Relaxed structures from a DFT study of an O vacancy holding one H in amorphous Ga-Zn oxide (Ga:Zn = 2:1)

They can include metastable forms and reference structures, such as a clean host or a free molecule. Learned potentials proposed many of the starting structures, and made any amorphous part.

A periodic cell (Ga48HO95Zn24, charge +1), relaxed in r2SCAN:
168
Lattice="12.7984 0 0 0 12.7984 0 0 0 12.7984" pbc="T T T"
Ga 6.692 0.571 0.02
O 7.628 9.249 0.035
Ga 12.501 4.732 0.161
O 0.583 0.452 0.287
O 10.453 1.447 0.438
O 6.693 4.154 0.487
O 5.128 11.011 0.763
Ga 9.818 12.563 0.822
O 8.967 6.612 0.875
Ga 4.445 7.355 0.858
Zn 12.489 7.875 0.871
O 9.713 4.045 0.996
Zn 2.911 4.569 1.037
Ga 3.544 1.394 1.113
O 5.441 1.461 1.141
Zn 7.138 6.019 1.204
O 7.958 12.669 1.199
O 12.418 3.095 1.299
Zn 9.016 8.574 1.346
Ga 6.409 9.843 1.315
O 2.475 2.799 1.635
O 12.058 5.98 1.598
O 10.925 8.946 1.721
Ga 10.674 2.716 1.8
Ga 6.159 3.017 1.947
O 3.845 6.013 1.921
O 5.578 8.31 1.941
Zn 10.214 5.623 2.129
Zn 1.066 12.547 2.141
O 2.973 0.029 2.153
O 7.83 2.485 2.283
O 1.044 7.811 2.324
O 10.732 12.104 2.343
Zn 4.033 11.33 2.352
O 0.516 10.707 2.631
Ga 0.966 2.793 2.722
O 7.515 10.432 2.682
Ga 11.485 10.474 2.654
Ga 7.438 12.232 2.912
O 4.821 3.68 2.972
O 6.692 5.711 3.017
O 3.395 9.701 3.114
Ga 0.432 6.259 3.213
Ga 1.603 9.297 3.212
O 0.423 1.148 3.311
O 8.565 8.029 3.302
O 10.38 2.22 3.509
O 0.471 4.376 3.52
Ga 4.876 5.605 3.473
Zn 11.426 0.582 3.735
Zn 10.455 8.159 3.674
Ga 4.928 8.793 3.803
O 5.544 12.047 3.784
Ga 8.575 2.239 3.93
O 9.601 5.417 3.985
Ga 8.01 6.375 4.077
O 8.302 0.359 4.181
O 11.839 7.032 4.247
O 10.783 9.931 4.306
Zn 7.241 9.183 4.395
H 5.928 11.318 4.374
O 4.395 7.157 4.459
O 2.351 3.006 4.659
Ga 4.15 3.2 4.678
O 1.572 6.215 4.776
O 2.722 12.466 5.02
O 1.465 9.247 5.09
Ga 4.489 0.085 5.191
O 5.208 1.777 5.208
O 7.878 3.227 5.248
O 4.689 4.835 5.286
Ga 10.919 5.82 5.267
Ga 1.098 4.428 5.376
O 11.523 12.328 5.38
Zn 1.814 1.312 5.572
O 7.47 7.093 5.633
O 6.89 10.751 5.61
Zn 2.188 10.853 5.81
Zn 8.196 12.224 5.848
Ga 10.887 10.695 5.932
O 12.065 4.682 6.013
Ga 1.551 7.613 5.958
O 0.18 2.099 6.125
Ga 4.368 6.426 6.192
Ga 6.802 2.328 6.347
Ga 11.891 0.772 6.648
O 10.203 7.014 6.592
O 9.318 10.972 6.856
O 4.83 12.354 6.926
O 3.004 7.265 7.049
O 7.688 0.836 7.071
O 1.863 4.56 7.122
Ga 8.387 6.736 7.139
Ga 5.913 10.9 7.13
O 10.469 1.782 7.2
O 11.861 9.778 7.23
Zn 11.551 3.395 7.273
O 2.788 1.651 7.373
O 0.432 7.316 7.403
O 5.572 6.466 7.613
Ga 11.558 7.901 7.567
O 5.772 2.982 7.681
O 2.011 10.647 7.733
O 4.88 9.473 7.763
Zn 4.589 1.395 7.884
O 12.595 12.572 8.05
Ga 1.97 3.068 8.138
O 8.12 5.277 8.2
Ga 9.093 1.249 8.255
O 7.872 8.159 8.292
Ga 0.245 10.782 8.306
Zn 6.139 4.761 8.371
Zn 1.87 6.165 8.357
Ga 5.961 8.048 8.438
Ga 8.723 11.12 8.593
O 6.86 11.282 8.69
O 0.2 2.67 8.806
Ga 3.403 10.121 8.825
O 10.807 4.33 8.931
O 8.379 2.579 9.231
O 10.954 7.729 9.288
O 9.561 12.581 9.261
Ga 9.046 4.261 9.422
Ga 0.261 0.914 9.451
Ga 9.237 8.254 9.639
O 5.233 1.045 9.757
O 2.681 3.336 9.844
Ga 12.282 4.033 9.947
O 0.666 5.453 9.889
O 2.44 8.968 9.935
O 3.196 6.17 10.004
O 9.111 10.027 10.014
Ga 5.763 12.078 10.015
O 1.859 0.423 10.136
Zn 6.666 2.379 10.104
O 12.642 10.624 10.076
O 6.161 4.26 10.245
O 5.488 8.128 10.202
O 4.28 11.019 10.197
Zn 3.438 1.719 10.518
Zn 12.355 6.977 10.573
Zn 10.929 11.829 10.612
Ga 3.689 7.753 10.664
O 11.825 0.739 10.77
Ga 2.393 4.808 10.99
O 8.617 7.259 11.004
Ga 1.062 9.667 11.124
O 8.855 4.478 11.284
O 6.777 12.026 11.532
O 12.318 3.33 11.617
Zn 6.864 7.873 11.555
Zn 8.285 10.761 11.685
Ga 5.551 4.763 11.84
O 11.364 5.859 11.83
O 7.529 1.924 11.912
O 0.199 8.27 11.861
Ga 1.831 12.641 11.886
Ga 9.577 6.024 11.995
O 3.87 4.231 12.149
Zn 3.951 10.433 12.131
O 3.426 0.767 12.198
O 2.029 10.839 12.164
O 9.993 11.41 12.257
Ga 12.146 1.641 12.38
O 3.675 8.4 12.388
O 1.465 5.156 12.605
O 5.833 6.523 12.563
Ga 8.362 3.333 12.71

A periodic cell (Ga48HO95Zn24, charge +1), relaxed in HSE06:
168
Lattice="12.7984 0 0 0 12.7984 0 0 0 12.7984" pbc="T T T"
Ga 6.702 0.581 0.023
O 7.621 9.249 0.042
Ga 12.491 4.734 0.157
O 0.576 0.46 0.271
O 10.463 1.429 0.43
O 6.686 4.151 0.485
O 5.117 10.991 0.764
Ga 9.82 12.554 0.822
O 8.962 6.605 0.871
Ga 4.446 7.343 0.853
Zn 12.49 7.88 0.877
O 9.692 4.029 0.993
Zn 2.902 4.567 1.037
Ga 3.534 1.387 1.112
O 5.431 1.464 1.125
Zn 7.135 6.009 1.21
O 7.962 12.673 1.2
O 12.397 3.111 1.293
Ga 6.4 9.836 1.317
Zn 9.013 8.566 1.353
O 2.479 2.794 1.648
O 12.056 5.979 1.598
O 10.921 8.95 1.727
Ga 10.661 2.702 1.779
Ga 6.148 3.01 1.94
O 3.851 6.009 1.92
O 5.563 8.308 1.932
O 2.965 0.017 2.137
Zn 10.212 5.611 2.12
Zn 1.057 12.547 2.13
O 7.806 2.472 2.29
O 1.042 7.814 2.332
O 10.725 12.092 2.341
Zn 4.032 11.327 2.352
O 0.51 10.702 2.63
Ga 0.942 2.792 2.689
O 7.507 10.439 2.672
Ga 11.483 10.472 2.659
Ga 7.442 12.232 2.908
O 4.83 3.682 2.98
O 6.692 5.725 3.024
O 3.388 9.705 3.126
Ga 0.431 6.262 3.212
Ga 1.6 9.299 3.217
O 0.396 1.156 3.273
O 8.566 8.033 3.307
O 10.365 2.211 3.483
O 0.531 4.385 3.499
Ga 4.879 5.61 3.472
Zn 11.418 0.581 3.736
Zn 10.455 8.168 3.683
Ga 4.92 8.789 3.797
O 5.547 12.053 3.785
Ga 8.569 2.231 3.921
O 9.602 5.431 3.981
Ga 8.013 6.383 4.079
O 8.296 0.355 4.178
O 11.831 7.021 4.237
O 10.799 9.931 4.315
Zn 7.229 9.198 4.388
H 5.921 11.319 4.362
O 4.392 7.156 4.457
O 2.371 3.014 4.707
Ga 4.164 3.209 4.683
O 1.56 6.226 4.782
O 2.738 12.479 5.045
O 1.472 9.252 5.092
Ga 4.504 0.09 5.192
O 5.213 1.783 5.218
O 7.896 3.214 5.247
O 4.691 4.846 5.281
Ga 10.926 5.811 5.261
Ga 1.119 4.436 5.367
O 11.493 12.33 5.387
Zn 1.849 1.333 5.632
O 7.486 7.075 5.642
O 6.891 10.76 5.622
Zn 2.198 10.857 5.816
Ga 10.883 10.692 5.939
Zn 8.198 12.226 5.85
O 12.07 4.655 5.973
Ga 1.555 7.619 5.959
O 0.179 2.068 6.134
Ga 4.375 6.433 6.187
Ga 6.819 2.33 6.345
O 10.216 6.995 6.596
Ga 11.884 0.757 6.656
O 9.318 10.968 6.863
O 4.844 12.362 6.923
O 3.007 7.263 7.038
O 7.706 0.844 7.07
O 1.849 4.562 7.132
Ga 8.401 6.727 7.142
Ga 5.916 10.906 7.135
O 10.483 1.776 7.22
O 11.862 9.776 7.229
Zn 11.579 3.384 7.262
O 2.8 1.665 7.421
O 0.433 7.327 7.399
O 5.57 6.47 7.612
Ga 11.559 7.9 7.567
O 5.794 2.984 7.676
O 2.017 10.645 7.74
O 4.89 9.481 7.776
Zn 4.614 1.399 7.879
O 12.606 12.56 8.046
Ga 1.977 3.086 8.159
O 8.134 5.276 8.206
Ga 9.101 1.25 8.261
O 7.875 8.143 8.294
Ga 0.25 10.773 8.306
Zn 6.152 4.765 8.375
Zn 1.864 6.17 8.353
Ga 5.965 8.046 8.435
Ga 8.716 11.125 8.593
O 6.858 11.301 8.691
O 0.212 2.666 8.813
Ga 3.409 10.126 8.832
O 10.819 4.317 8.926
O 8.39 2.576 9.239
O 10.947 7.737 9.282
O 9.562 12.577 9.255
Ga 0.269 0.908 9.439
Ga 9.063 4.253 9.415
Ga 9.234 8.258 9.637
O 5.234 1.046 9.762
O 2.672 3.343 9.865
Ga 12.288 4.025 9.946
O 0.654 5.452 9.896
O 2.45 8.978 9.943
O 3.173 6.18 10.004
O 9.086 10.025 10.007
Ga 5.764 12.084 10.024
O 1.856 0.415 10.136
Zn 6.67 2.385 10.102
O 12.644 10.612 10.07
O 5.487 8.117 10.194
O 4.29 11.018 10.198
O 6.151 4.259 10.251
Zn 3.428 1.707 10.508
Zn 12.343 6.976 10.582
Zn 10.927 11.831 10.613
Ga 3.691 7.753 10.657
O 11.834 0.734 10.753
Ga 2.387 4.819 10.994
O 8.622 7.272 11.007
Ga 1.059 9.666 11.123
O 8.854 4.49 11.273
O 6.774 12.037 11.539
O 12.296 3.328 11.615
Zn 6.863 7.872 11.555
Zn 8.28 10.759 11.69
Ga 5.549 4.769 11.841
O 11.351 5.862 11.839
O 7.529 1.932 11.915
O 0.196 8.274 11.862
Ga 1.826 12.642 11.884
Ga 9.569 6.031 11.991
Zn 3.938 10.419 12.13
O 3.404 0.78 12.199
O 3.866 4.27 12.15
O 2.02 10.841 12.156
O 9.988 11.41 12.255
Ga 12.138 1.636 12.358
O 3.679 8.382 12.382
O 1.453 5.142 12.603
O 5.839 6.521 12.564
Ga 8.35 3.351 12.691

A periodic cell (Ga48HO95Zn24, charge +1), relaxed in r2SCAN:
168
Lattice="12.7984 0 0 0 12.7984 0 0 0 12.7984" pbc="T T T"
Ga 6.651 0.517 0.051
Ga 8.371 3.236 0.08
O 7.647 9.288 0.104
O 0.409 0.42 0.16
Ga 12.49 4.721 0.21
O 10.385 1.468 0.439
O 6.662 4.129 0.523
Ga 4.512 6.997 0.526
O 5.058 10.949 0.751
Ga 9.674 12.586 0.844
O 9.072 6.6 0.9
Zn 12.504 7.915 0.88
O 5.352 1.514 1.02
Ga 3.479 1.343 1.118
O 9.753 4.046 1.058
Zn 2.859 4.647 1.192
Zn 7.28 5.981 1.242
Zn 9.009 8.522 1.343
Ga 6.305 9.769 1.309
O 7.821 12.492 1.254
O 12.436 3.195 1.398
O 12.129 6.043 1.623
O 2.538 2.833 1.712
O 10.887 8.921 1.744
Ga 10.731 2.702 1.824
O 5.48 8.18 1.777
O 2.75 12.662 1.843
Ga 6.121 2.95 1.932
Zn 0.862 12.583 2.013
O 7.835 2.417 2.11
Zn 10.308 5.617 2.139
O 3.844 6.259 2.199
O 1.071 7.9 2.346
O 10.663 12.127 2.312
Zn 4.025 11.408 2.395
O 0.349 10.775 2.639
Ga 11.331 10.486 2.66
Ga 0.972 2.813 2.764
O 7.2 10.3 2.845
O 6.837 5.578 3.011
O 3.283 9.67 3.023
Ga 7.08 12.159 2.983
O 4.88 3.658 3.053
Ga 4.15 8.086 3.073
O 0.34 1.175 3.234
Ga 0.496 6.333 3.232
Ga 1.447 9.447 3.242
O 5.313 12.54 3.323
O 8.568 7.873 3.36
O 10.338 2.18 3.501
O 0.705 4.471 3.528
Ga 5.094 5.525 3.595
Zn 11.383 0.557 3.733
Zn 10.465 8.095 3.695
Ga 8.519 2.107 3.804
O 9.795 5.354 3.99
O 8.242 0.265 4.068
Ga 8.133 6.168 4.158
O 11.927 7.085 4.317
O 10.623 9.91 4.294
Zn 7.396 9.155 4.387
O 4.896 7.284 4.509
O 2.417 3.013 4.799
Ga 4.218 3.149 4.776
O 1.706 6.36 4.765
O 7.79 3.183 5.034
O 2.902 12.54 5.022
O 1.443 9.406 5.105
Ga 4.782 12.695 5.163
O 4.617 4.886 5.311
Ga 11.052 5.793 5.301
O 5.214 1.732 5.418
Ga 1.299 4.532 5.4
O 11.331 12.326 5.382
O 6.256 11.471 5.515
Zn 2.006 1.326 5.832
O 7.478 6.272 5.784
Zn 2.252 11.013 5.849
Zn 8.038 12.302 5.804
Ga 1.584 7.763 5.95
H 7.024 8.974 5.857
Ga 10.686 10.694 5.917
O 12.253 4.697 6.033
O 0.243 2.006 6.119
Ga 4.467 6.523 6.213
Ga 6.855 2.402 6.333
Ga 11.864 0.76 6.595
O 10.247 6.941 6.613
O 9.039 10.894 6.732
O 3.074 7.411 6.967
O 7.753 0.929 7.064
O 10.541 1.854 7.242
O 1.983 4.694 7.191
Ga 8.457 6.576 7.224
O 11.701 9.814 7.219
Ga 5.746 11.031 7.197
O 4.489 12.346 7.237
Zn 11.743 3.385 7.294
O 0.475 7.439 7.397
Ga 11.56 7.925 7.548
O 2.814 1.807 7.617
O 5.855 3.05 7.689
O 5.554 6.502 7.706
O 1.925 10.625 7.706
Zn 4.67 1.435 7.844
O 4.864 9.502 7.788
O 12.608 12.581 7.989
Ga 9.158 1.257 8.253
Ga 2.079 3.282 8.323
Zn 1.919 6.333 8.333
O 7.948 8.1 8.255
Ga 0.163 10.783 8.261
Zn 6.167 4.791 8.445
Ga 6.032 8.123 8.399
O 8.134 5.28 8.471
Ga 8.646 11.085 8.533
O 6.815 11.326 8.688
O 0.291 2.77 8.845
Ga 3.366 10.247 8.794
O 10.842 4.333 8.971
O 9.626 12.493 9.098
O 10.993 7.75 9.278
Ga 0.273 0.955 9.359
O 8.455 2.499 9.351
Ga 9.113 4.18 9.544
Ga 9.273 8.253 9.623
O 5.238 1.083 9.792
O 3.167 6.283 9.91
O 2.427 9.033 9.895
Ga 12.296 4.072 10.016
O 0.674 5.507 9.951
O 9.028 10.019 9.989
O 12.573 10.613 10.037
Ga 5.701 12.105 10.018
O 1.816 0.415 10.112
O 2.733 3.481 10.076
Zn 6.723 2.321 10.189
O 5.571 8.181 10.178
O 4.232 11.04 10.229
O 5.965 4.119 10.278
Zn 3.406 1.686 10.41
Ga 3.742 7.856 10.547
O 11.716 0.801 10.578
Zn 12.315 7.01 10.598
Zn 10.892 11.831 10.552
Ga 2.347 5.048 11.038
O 8.725 7.306 11.049
Ga 1.027 9.69 11.075
O 8.792 4.434 11.389
Zn 6.973 7.995 11.502
O 6.73 12.013 11.524
O 12.283 3.313 11.666
Zn 8.251 10.787 11.68
O 11.376 5.818 11.839
Ga 5.694 4.827 11.854
O 0.19 8.298 11.867
Ga 1.797 12.659 11.883
O 7.563 1.861 11.989
Ga 9.584 5.981 12.009
O 1.976 10.846 12.138
O 3.312 0.888 12.159
Ga 11.991 1.577 12.223
Zn 3.879 10.384 12.151
O 9.938 11.507 12.219
O 3.726 8.308 12.322
O 3.977 5.227 12.422
O 6.183 6.551 12.52
O 1.462 5.14 12.688

A periodic cell (Ga48HO95Zn24, charge +1), relaxed in HSE06:
168
Lattice="12.7984 0 0 0 12.7984 0 0 0 12.7984" pbc="T T T"
Ga 6.66 0.526 0.056
Ga 8.352 3.255 0.064
O 7.644 9.286 0.105
O 0.414 0.429 0.157
Ga 12.483 4.724 0.203
O 10.395 1.449 0.436
O 6.648 4.127 0.52
Ga 4.508 6.996 0.525
O 5.054 10.933 0.753
Ga 9.677 12.576 0.848
O 9.065 6.594 0.896
Zn 12.507 7.918 0.885
O 5.346 1.51 1.018
Ga 3.473 1.345 1.115
O 9.731 4.033 1.052
Zn 2.85 4.648 1.187
Zn 7.274 5.974 1.241
Zn 9.013 8.516 1.342
Ga 6.306 9.767 1.308
O 7.825 12.499 1.256
O 12.409 3.211 1.394
O 12.127 6.04 1.622
O 2.536 2.833 1.712
O 10.886 8.928 1.75
Ga 10.712 2.69 1.807
O 5.48 8.18 1.77
O 2.754 12.666 1.844
Ga 6.11 2.945 1.927
Zn 0.868 12.579 2.013
O 7.816 2.417 2.117
Zn 10.307 5.602 2.127
O 3.849 6.269 2.198
O 10.663 12.117 2.313
O 1.067 7.895 2.355
Zn 4.028 11.41 2.391
O 0.353 10.767 2.641
Ga 0.951 2.815 2.729
Ga 11.338 10.485 2.666
O 7.194 10.304 2.842
O 6.832 5.595 3.014
O 3.282 9.661 3.017
Ga 7.078 12.158 2.982
O 4.885 3.663 3.055
Ga 4.158 8.089 3.064
O 0.325 1.185 3.209
Ga 0.491 6.328 3.232
Ga 1.451 9.441 3.242
O 5.317 12.53 3.33
O 8.574 7.875 3.364
O 10.323 2.171 3.481
O 0.748 4.471 3.503
Ga 5.092 5.532 3.591
Zn 11.378 0.559 3.735
Zn 10.469 8.107 3.702
Ga 8.511 2.102 3.799
O 9.795 5.364 3.983
O 8.232 0.264 4.067
Ga 8.137 6.17 4.153
O 11.919 7.071 4.309
O 10.644 9.914 4.303
Zn 7.401 9.155 4.388
O 4.886 7.289 4.504
O 2.435 3.024 4.837
Ga 4.229 3.159 4.779
O 1.689 6.354 4.77
O 7.804 3.173 5.039
O 2.913 12.537 5.044
O 1.461 9.396 5.101
Ga 4.787 12.701 5.166
O 4.623 4.897 5.303
Ga 11.053 5.786 5.295
O 5.22 1.737 5.414
Ga 1.305 4.529 5.394
O 11.329 12.328 5.389
O 6.253 11.477 5.526
O 7.498 6.293 5.78
Zn 8.034 12.305 5.807
Zn 2.026 1.336 5.854
Ga 1.586 7.757 5.947
H 7.017 8.996 5.871
Ga 10.693 10.698 5.923
Zn 2.263 11 5.857
O 12.247 4.667 5.995
O 0.249 1.983 6.135
Ga 4.476 6.529 6.207
Ga 6.862 2.399 6.331
Ga 11.867 0.748 6.608
O 10.261 6.927 6.618
O 9.05 10.902 6.738
O 3.076 7.402 6.955
O 7.767 0.937 7.063
O 1.958 4.689 7.199
Ga 8.468 6.575 7.224
O 11.71 9.812 7.216
Ga 5.744 11.037 7.202
O 4.498 12.353 7.241
O 10.551 1.842 7.254
Zn 11.755 3.374 7.285
O 0.476 7.443 7.391
Ga 11.564 7.924 7.548
O 2.824 1.815 7.645
O 5.866 3.052 7.68
O 5.559 6.506 7.696
O 1.933 10.629 7.718
Zn 4.681 1.438 7.847
O 4.871 9.509 7.8
O 12.608 12.57 7.998
Ga 9.162 1.259 8.257
Ga 2.075 3.285 8.33
Zn 1.92 6.331 8.324
O 7.95 8.089 8.257
Ga 0.169 10.776 8.265
Zn 6.177 4.792 8.443
Ga 6.035 8.121 8.394
O 8.147 5.275 8.461
Ga 8.642 11.094 8.533
O 6.814 11.345 8.687
Ga 3.372 10.251 8.804
O 0.294 2.761 8.853
O 10.847 4.319 8.972
O 9.62 12.496 9.103
O 10.988 7.759 9.273
Ga 0.276 0.949 9.358
O 8.458 2.499 9.352
Ga 9.119 4.176 9.537
Ga 9.27 8.259 9.622
O 5.238 1.087 9.798
O 3.145 6.29 9.918
O 2.439 9.042 9.906
Ga 12.297 4.06 10.015
O 0.659 5.501 9.959
O 9.006 10.018 9.98
O 12.577 10.601 10.035
Ga 5.704 12.113 10.023
O 1.811 0.414 10.117
O 2.726 3.487 10.08
Zn 6.72 2.333 10.187
O 5.57 8.167 10.17
O 4.244 11.043 10.229
O 5.967 4.132 10.284
Zn 3.397 1.685 10.408
Ga 3.745 7.853 10.545
O 11.727 0.793 10.58
Zn 12.304 7.009 10.605
Zn 10.888 11.834 10.557
Ga 2.328 5.05 11.031
O 8.729 7.312 11.047
Ga 1.028 9.69 11.078
O 8.793 4.443 11.38
Zn 6.97 7.983 11.504
O 6.728 12.026 11.529
O 12.271 3.311 11.666
Zn 8.247 10.789 11.683
O 11.365 5.82 11.847
Ga 5.679 4.832 11.856
O 0.189 8.301 11.867
Ga 1.795 12.663 11.884
O 7.556 1.871 11.992
Ga 9.577 5.986 12.004
O 1.973 10.852 12.131
O 3.296 0.903 12.161
Ga 11.991 1.574 12.219
Zn 3.874 10.379 12.15
O 9.934 11.503 12.221
O 3.732 8.303 12.316
O 3.971 5.236 12.426
O 6.176 6.546 12.523
O 1.455 5.128 12.681
